Relaxed structures: Fd-3m LaRh2(111) on R-3m GaGeTe(0001)

4 cells of LaRh2(111) on 7 of GaGeTe(0001), with [01-1] along [41-50]; the film is strained by −0.6% and −0.6% in the plane and +0.6% along its normal. The learned potential PET-MAD placed the film on the substrate, for up to three pairs of terminations. DFT then relaxed up to 6 Å on each side of the interface, with the rest of the substrate held and the rest of the film rigid, and the same atoms of each slab alone.

The interface (28 Ga, 28 Ge, 24 La, 48 Rh and 28 Te atoms), relaxed in r2SCAN+rVV10:
156
Lattice="-2.0269 10.5322 0 -8.1077 -7.0215 0 0 0 48" pbc="T T F"
Te -6.073 -3.508 6.626
Te -8.1 0.002 6.626
Te -4.046 0.002 6.626
Te -10.127 3.513 6.626
Te -6.073 3.513 6.626
Te -2.019 3.513 6.626
Te -4.046 7.024 6.626
Ga -8.101 -2.338 7.883
Ga -4.047 -2.338 7.883
Ga -6.074 1.173 7.883
Ga -2.021 1.173 7.883
Ga -8.101 4.684 7.883
Ga -4.047 4.684 7.883
Ga -2.021 8.194 7.883
Ge -8.107 -2.341 10.306
Ge -4.053 -2.341 10.306
Ge -6.08 1.17 10.306
Ge -2.026 1.17 10.306
Ge -8.107 4.681 10.306
Ge -4.053 4.681 10.306
Ge -2.026 8.192 10.306
Ge -8.108 -4.681 11.118
Ge -6.081 -1.17 11.118
Ge -2.027 -1.17 11.118
Ge -8.108 2.341 11.118
Ge -4.054 2.341 11.118
Ge -6.081 5.851 11.118
Ge -2.027 5.851 11.118
Ga -8.108 -4.681 13.542
Ga -6.081 -1.17 13.542
Ga -2.027 -1.17 13.542
Ga -8.108 2.341 13.542
Ga -4.054 2.341 13.542
Ga -6.081 5.851 13.542
Ga -2.027 5.851 13.542
Te -6.081 -3.511 14.802
Te -8.108 0 14.802
Te -4.054 0 14.802
Te 0 0 14.802
Te -6.081 3.511 14.802
Te -2.027 3.511 14.802
Te -4.054 7.021 14.802
Te -8.108 -4.681 18.368
Te -6.081 -1.17 18.368
Te -2.027 -1.17 18.368
Te -8.108 2.341 18.368
Te -4.054 2.341 18.368
Te -6.081 5.851 18.368
Te -2.027 5.851 18.368
Ga -6.081 -3.511 19.628
Ga -8.108 0 19.628
Ga -4.054 0 19.628
Ga 0 0 19.628
Ga -6.081 3.511 19.628
Ga -2.027 3.511 19.628
Ga -4.054 7.021 19.628
Ge -6.081 -3.511 22.052
Ge -8.108 0 22.052
Ge -4.054 0 22.052
Ge 0 0 22.052
Ge -6.081 3.511 22.052
Ge -2.027 3.511 22.052
Ge -4.054 7.021 22.052
Ge -8.107 -2.343 22.836
Ge -6.073 1.181 22.847
Ge -8.097 4.668 22.847
Ge -4.058 -2.347 22.863
Ge -2.024 1.176 22.871
Ge -4.063 4.677 22.855
Ge -2.018 8.184 22.87
Ga -8.12 -2.343 25.263
Ga -4.179 -2.298 25.322
Ga -1.943 1.321 25.339
Ga -5.997 1.357 25.3
Ga -8.009 4.556 25.305
Ga -4.229 4.696 25.318
Ga -2.003 8.061 25.336
Te -2.04 -1.139 26.49
Te -7.838 -4.607 26.626
Te -6.249 -0.971 26.556
Te -2.096 5.6 26.634
Te -8.096 2.217 26.768
Te -3.969 2.457 26.823
Te -6.227 5.929 26.802
Rh -6.086 -4.533 28.85
Rh -7.229 0.654 28.853
Rh -3.025 4.108 28.853
Rh -2.095 -1.094 28.997
La -4.955 -1.826 29.35
La -1.306 1.767 29.338
La -6.136 3.57 29.29
La -2.034 7.354 29.328
Rh -7.186 -3.447 30.991
Rh -7.633 -0.825 31.011
Rh -5.617 0.941 31.008
Rh -8.151 1.85 31.047
Rh -3.633 2.711 31.048
Rh -8.677 4.458 31.016
Rh -1.56 4.496 31.01
Rh -4.106 5.358 31.008
Rh -6.625 6.193 31.053
Rh -2.583 9.762 31.142
Rh -3.119 0.067 31.151
Rh -4.594 7.959 31.151
La -5.149 -1.683 32.703
La -1.056 1.836 32.699
La -6.136 3.579 32.685
La -2.077 7.066 32.692
Rh -8.157 -2.273 33.245
Rh -4.135 1.274 33.272
Rh -9.143 3.012 33.269
Rh -5.127 6.479 33.273
La -6.131 -4.608 33.766
La -2.081 -1.1 33.834
La -7.158 0.662 33.764
La -3.094 4.163 33.768
Rh -8.162 -6.366 35.469
Rh -8.669 -3.732 35.47
Rh -4.108 -2.855 35.469
Rh -6.642 -1.975 35.469
Rh -9.176 -1.1 35.469
Rh -4.615 -0.222 35.47
Rh -9.683 1.534 35.47
Rh -2.588 1.535 35.469
Rh -5.122 2.411 35.469
Rh -7.656 3.291 35.469
Rh -5.629 5.044 35.47
Rh -3.602 6.802 35.469
La -6.138 -4.613 37.107
La -2.084 -1.102 37.107
La -7.151 0.653 37.107
La -3.097 4.164 37.107
Rh -5.121 -1.687 37.739
Rh -1.067 1.823 37.739
Rh -6.135 3.579 37.739
Rh -2.081 7.09 37.739
La -8.164 -2.273 38.13
La -4.11 1.238 38.13
La -9.177 2.993 38.13
La -5.123 6.504 38.13
Rh -7.629 -4.899 39.872
Rh -5.635 -3.164 39.88
Rh -3.575 -1.388 39.872
Rh -6.143 -0.492 39.875
Rh -1.581 0.346 39.88
Rh -8.642 0.367 39.872
Rh -6.648 2.102 39.88
Rh -2.089 3.019 39.875
Rh -4.589 3.878 39.872
Rh -7.157 4.775 39.875
Rh -2.594 5.612 39.88
Rh -3.103 8.285 39.875
La -8.172 -2.262 41.336
La -4.118 1.249 41.336
La -9.185 3.004 41.336
La -5.131 6.515 41.336

The strained slab of Fd-3m LaRh2(111) alone (24 La and 48 Rh atoms), relaxed in r2SCAN+rVV10:
72
Lattice="-2.0269 10.5322 0 -8.1077 -7.0215 0 0 0 25.6" pbc="T T F"
Rh -6.136 -4.582 6.599
Rh -2.082 -1.071 6.599
Rh -7.149 0.685 6.599
Rh -3.095 4.195 6.599
La -5.13 -1.666 6.897
La -1.077 1.845 6.897
La -6.144 3.6 6.897
La -2.09 7.111 6.897
Rh -7.164 -3.417 8.676
Rh -7.663 -0.796 8.681
Rh -3.11 0.094 8.676
Rh -5.623 0.964 8.676
Rh -8.177 1.849 8.676
Rh -3.609 2.715 8.681
Rh -8.677 4.47 8.681
Rh -1.569 4.475 8.676
Rh -4.123 5.36 8.676
Rh -6.636 6.231 8.676
Rh -4.623 7.981 8.681
Rh -2.583 9.741 8.676
La -5.127 -1.668 10.324
La -1.073 1.843 10.324
La -6.14 3.598 10.324
La -2.087 7.109 10.324
Rh -8.164 -2.244 10.878
Rh -4.11 1.267 10.878
Rh -9.177 3.022 10.878
Rh -5.123 6.533 10.878
La -6.138 -4.588 11.432
La -2.085 -1.077 11.432
La -7.152 0.678 11.432
La -3.098 4.189 11.432
Rh -8.167 -6.348 13.102
Rh -8.674 -3.715 13.103
Rh -4.113 -2.838 13.102
Rh -6.646 -1.958 13.102
Rh -9.18 -1.082 13.102
Rh -4.62 -0.204 13.103
Rh -9.687 1.551 13.103
Rh -2.592 1.553 13.102
Rh -5.126 2.429 13.102
Rh -7.66 3.308 13.102
Rh -5.633 5.062 13.103
Rh -3.606 6.819 13.102
La -6.142 -4.596 14.74
La -2.088 -1.085 14.74
La -7.156 0.671 14.74
La -3.102 4.181 14.74
Rh -5.125 -1.67 15.371
Rh -1.071 1.841 15.371
Rh -6.139 3.596 15.371
Rh -2.085 7.107 15.371
La -8.168 -2.256 15.763
La -4.114 1.255 15.763
La -9.181 3.01 15.763
La -5.127 6.521 15.763
Rh -7.633 -4.882 17.505
Rh -5.639 -3.147 17.512
Rh -3.579 -1.371 17.505
Rh -6.147 -0.474 17.508
Rh -8.647 0.384 17.505
Rh -1.585 0.364 17.512
Rh -6.652 2.119 17.512
Rh -2.094 3.037 17.508
Rh -4.593 3.895 17.505
Rh -7.161 4.792 17.508
Rh -2.599 5.63 17.512
Rh -3.107 8.303 17.508
La -8.176 -2.245 18.968
La -4.122 1.266 18.968
La -9.189 3.022 18.968
La -5.136 6.532 18.968

The interface (28 Ga, 28 Ge, 24 La, 48 Rh and 28 Te atoms), relaxed in r2SCAN+rVV10:
156
Lattice="-2.0269 10.5322 0 -8.1077 -7.0215 0 0 0 50.4" pbc="T T F"
Te -6.073 -3.508 7.624
Te -8.1 0.002 7.624
Te -4.046 0.002 7.624
Te -10.127 3.513 7.624
Te -6.073 3.513 7.624
Te -2.019 3.513 7.624
Te -4.046 7.024 7.624
Ga -8.101 -2.338 8.881
Ga -4.047 -2.338 8.881
Ga -6.074 1.173 8.881
Ga -2.021 1.173 8.881
Ga -8.101 4.684 8.881
Ga -4.047 4.684 8.881
Ga -2.021 8.194 8.881
Ge -8.107 -2.341 11.304
Ge -4.053 -2.341 11.304
Ge -6.08 1.17 11.304
Ge -2.026 1.17 11.304
Ge -8.107 4.681 11.304
Ge -4.053 4.681 11.304
Ge -2.026 8.192 11.304
Ge -8.108 -4.681 12.116
Ge -6.081 -1.17 12.116
Ge -2.027 -1.17 12.116
Ge -8.108 2.341 12.116
Ge -4.054 2.341 12.116
Ge -6.081 5.851 12.116
Ge -2.027 5.851 12.116
Ga -8.108 -4.681 14.54
Ga -6.081 -1.17 14.54
Ga -2.027 -1.17 14.54
Ga -8.108 2.341 14.54
Ga -4.054 2.341 14.54
Ga -6.081 5.851 14.54
Ga -2.027 5.851 14.54
Te -6.081 -3.511 15.8
Te -8.108 0 15.8
Te -4.054 0 15.8
Te 0 0 15.8
Te -6.081 3.511 15.8
Te -2.027 3.511 15.8
Te -4.054 7.021 15.8
Te -8.108 -4.681 19.366
Te -6.081 -1.17 19.366
Te -2.027 -1.17 19.366
Te -8.108 2.341 19.366
Te -4.054 2.341 19.366
Te -6.081 5.851 19.366
Te -2.027 5.851 19.366
Ga -6.081 -3.511 20.626
Ga -8.108 0 20.626
Ga -4.054 0 20.626
Ga 0 0 20.626
Ga -6.081 3.511 20.626
Ga -2.027 3.511 20.626
Ga -4.054 7.021 20.626
Ge -6.081 -3.511 23.05
Ge -8.108 0 23.05
Ge -4.054 0 23.05
Ge 0 0 23.05
Ge -6.081 3.511 23.05
Ge -2.027 3.511 23.05
Ge -4.054 7.021 23.05
Ge -4.051 -2.343 23.795
Ge -8.112 -2.343 23.856
Ge -6.084 1.174 23.863
Ge -2.022 1.176 23.852
Ge -8.108 4.668 23.864
Ge -4.045 4.673 23.855
Ge -2.014 8.19 23.861
Ga -4.051 -2.341 26.194
Ga -8.158 -2.372 26.303
Ga -6.155 1.245 26.335
Ga -2.037 1.236 26.296
Ga -8.091 4.584 26.335
Ga -3.966 4.662 26.303
Ga -1.915 8.232 26.338
Te -6.072 -1.222 27.466
Te -2.068 -1.145 27.46
Te -6.011 5.873 27.473
Te -8.106 -4.692 27.67
Te -4.031 2.353 27.693
Te -2.009 5.844 27.715
Te -8.092 2.36 27.977
La -5.95 0.454 30.342
La -7.55 5.152 30.328
La -1.993 3.509 30.355
La -2.761 8.491 30.362
Rh -7.568 -4.339 31.931
Rh -5.546 -2.573 31.949
Rh -8.056 -1.745 31.944
Rh -3.474 -0.859 31.947
Rh -3.999 1.76 31.933
Rh -9.103 3.503 31.945
Rh -4.51 4.419 31.932
Rh -2.508 6.148 31.947
Rh -5.036 7.015 31.946
Rh -8.549 0.899 31.951
Rh -1.503 0.901 31.951
Rh -6.564 2.683 31.962
La -6.047 -0.019 33.607
La -1.985 3.533 33.625
La -7.002 5.291 33.592
La -3.013 8.832 33.619
Rh -8.068 -5.819 34.101
Rh -4.001 -2.316 34.092
Rh -9.072 -0.576 34.103
Rh -5.003 2.958 34.1
La -7.035 -2.925 34.691
La -3.013 0.618 34.693
La -8.05 2.369 34.707
La -3.99 5.897 34.694
Rh -6.536 -5.537 36.31
Rh -4.51 -3.783 36.311
Rh -2.482 -2.026 36.31
Rh -5.016 -1.151 36.31
Rh -7.55 -0.271 36.31
Rh -0.456 -0.273 36.311
Rh -5.523 1.483 36.311
Rh -0.962 2.36 36.31
Rh -3.496 3.24 36.31
Rh -6.03 4.116 36.31
Rh -1.469 4.994 36.311
Rh -1.976 7.626 36.31
La -7.043 -2.91 37.984
La -2.989 0.601 37.984
La -8.056 2.356 37.984
La -4.002 5.867 37.984
Rh -6.028 0.016 38.524
Rh -1.974 3.527 38.524
Rh -7.041 5.282 38.524
Rh -2.987 8.793 38.524
La -8.056 -5.838 39.146
La -4.002 -2.327 39.146
La -9.069 -0.572 39.146
La -5.015 2.939 39.146
Rh -6.02 -4.092 40.742
Rh -8.576 -3.204 40.738
Rh -6.522 -1.437 40.737
Rh -1.966 -0.581 40.742
Rh -4.522 0.307 40.738
Rh -7.033 1.174 40.742
Rh -9.589 2.063 40.738
Rh -2.468 2.074 40.737
Rh -7.536 3.829 40.737
Rh -2.979 4.685 40.742
Rh -5.535 5.573 40.738
Rh -3.482 7.34 40.737
La -8.056 -5.838 42.56
La -4.002 -2.327 42.56
La -9.069 -0.572 42.56
La -5.015 2.939 42.56
Rh -7.042 -2.904 42.784
Rh -2.988 0.607 42.784
Rh -8.056 2.362 42.784
Rh -4.002 5.873 42.784

The strained slab of Fd-3m LaRh2(111) alone (24 La and 48 Rh atoms), relaxed in r2SCAN+rVV10:
72
Lattice="-2.0269 10.5322 0 -8.1077 -7.0215 0 0 0 25.6" pbc="T T F"
La -6.168 0.319 6.641
La -2.105 3.824 6.645
La -7.181 5.581 6.644
La -3.133 9.092 6.643
Rh -8.102 -1.695 8.045
Rh -4.055 1.815 8.045
Rh -9.124 3.569 8.045
Rh -5.062 7.081 8.047
Rh -7.576 -4.29 8.143
Rh -5.584 -2.511 8.139
Rh -3.524 -0.779 8.142
Rh -8.591 0.976 8.143
Rh -1.535 1.005 8.142
Rh -6.603 2.76 8.142
Rh -4.536 4.487 8.143
Rh -2.545 6.265 8.14
La -6.046 0.042 9.838
La -1.996 3.555 9.84
La -7.063 5.307 9.84
La -3.006 8.818 9.839
Rh -8.059 -5.802 10.273
Rh -4.005 -2.292 10.272
Rh -9.073 -0.537 10.272
Rh -5.019 2.974 10.273
La -7.052 -2.878 10.886
La -2.996 0.632 10.886
La -8.065 2.386 10.887
La -4.013 5.899 10.886
Rh -6.53 -5.531 12.502
Rh -4.503 -3.777 12.503
Rh -2.476 -2.02 12.502
Rh -5.01 -1.145 12.502
Rh -7.543 -0.265 12.502
Rh -0.449 -0.267 12.503
Rh -5.517 1.489 12.503
Rh -0.956 2.366 12.502
Rh -3.49 3.246 12.502
Rh -6.023 4.121 12.502
Rh -1.463 5 12.503
Rh -1.969 7.632 12.502
La -7.036 -2.904 14.176
La -2.982 0.607 14.176
La -8.05 2.362 14.176
La -3.996 5.873 14.176
Rh -6.021 0.022 14.716
Rh -1.967 3.533 14.716
Rh -7.035 5.288 14.716
Rh -2.981 8.799 14.716
La -8.049 -5.832 15.338
La -3.995 -2.321 15.338
La -9.063 -0.566 15.338
La -5.009 2.945 15.338
Rh -6.013 -4.086 16.933
Rh -8.569 -3.197 16.929
Rh -6.516 -1.431 16.929
Rh -1.959 -0.575 16.933
Rh -4.516 0.313 16.929
Rh -7.027 1.18 16.933
Rh -9.583 2.069 16.929
Rh -2.462 2.08 16.929
Rh -7.529 3.835 16.929
Rh -2.973 4.691 16.933
Rh -5.529 5.579 16.929
Rh -3.475 7.346 16.929
La -8.049 -5.832 18.751
La -3.995 -2.321 18.751
La -9.063 -0.565 18.751
La -5.009 2.945 18.751
Rh -7.036 -2.898 18.975
Rh -2.982 0.613 18.975
Rh -8.049 2.368 18.975
Rh -3.995 5.879 18.975
